Relaxed crystal structures

TiSCl (P1), relaxed in r2SCAN+U+rVV10:
{"group": "P1", "cell": {"a": 3.559, "b": 5.834, "c": 6.245, "alpha": 90.14, "beta": 91.2, "gamma": 90.43}, "sites": [["Ti", "1a", 0, 0, 0], ["Ti", "1a", 0.4864, 0.9991, 0.5041], ["S", "1a", 0.4884, 0.2132, 0.1666], ["S", "1a", 0.9782, 0.2141, 0.6643], ["Cl", "1a", 0.4919, 0.7343, 0.8339], ["Cl", "1a", 0.9866, 0.7363, 0.3337]]}

MgTiSCl3 (Pc), relaxed in r2SCAN+U+rVV10:
{"group": "Pc", "cell": {"a": 11.727, "b": 3.589, "c": 6.215, "beta": 90.33}, "sites": [["Mg", "2a", 0, 0.2501, 0], ["Ti", "2a", 0.4879, 0.238, 0.9958], ["S", "2a", 0.3814, 0.2467, 0.3351], ["Cl", "2a", 0.1164, 0.2502, 0.6679], ["Cl", "2a", 0.6203, 0.2619, 0.663], ["Cl", "2a", 0.881, 0.2496, 0.3321]]}

MgTiSeCl3 (P21/m), relaxed in r2SCAN+U+rVV10:
{"group": "P2_1/m", "cell": {"a": 6.256, "b": 3.625, "c": 12.019, "beta": 89.28}, "sites": [["Ti", "2e", 0.2839, 0.25, 0.4963], ["Se", "2e", 0.5853, 0.25, 0.6332], ["Cl", "2e", 0.9176, 0.25, 0.3922], ["Mg", "2e", 0.2496, 0.25, 0.0016], ["Cl", "2e", 0.5832, 0.25, 0.1129], ["Cl", "2e", 0.9218, 0.25, 0.8851]]}

MgTiSeCl3 (P21/m), relaxed in r2SCAN+U+rVV10:
{"group": "P2_1/m", "cell": {"a": 12.52, "b": 3.627, "c": 6.01, "beta": 90.4}, "sites": [["Ti", "2e", 0.391, 0.25, 0.4938], ["Se", "2e", 0.5456, 0.25, 0.7631], ["Cl", "2e", 0.7071, 0.25, 0.2787], ["Mg", "2e", 0.8755, 0.25, 0.5039], ["Cl", "2e", 0.2081, 0.25, 0.2747], ["Cl", "2e", 0.0432, 0.25, 0.729]]}

MgTiSeCl3 (P-3m1), relaxed in r2SCAN+U+rVV10:
{"group": "P-3m1", "cell": {"a": 3.621, "c": 23.787}, "sites": [["Ti", "1a", 0, 0, 0], ["Ti", "1b", 0, 0, 0.5], ["Se", "2d", "1/3", "2/3", 0.0629], ["Cl", "2d", "1/3", "2/3", 0.8039], ["Mg", "2c", 0, 0, 0.2535], ["Cl", "2d", "1/3", "2/3", 0.3111], ["Cl", "2d", "1/3", "2/3", 0.5605]]}
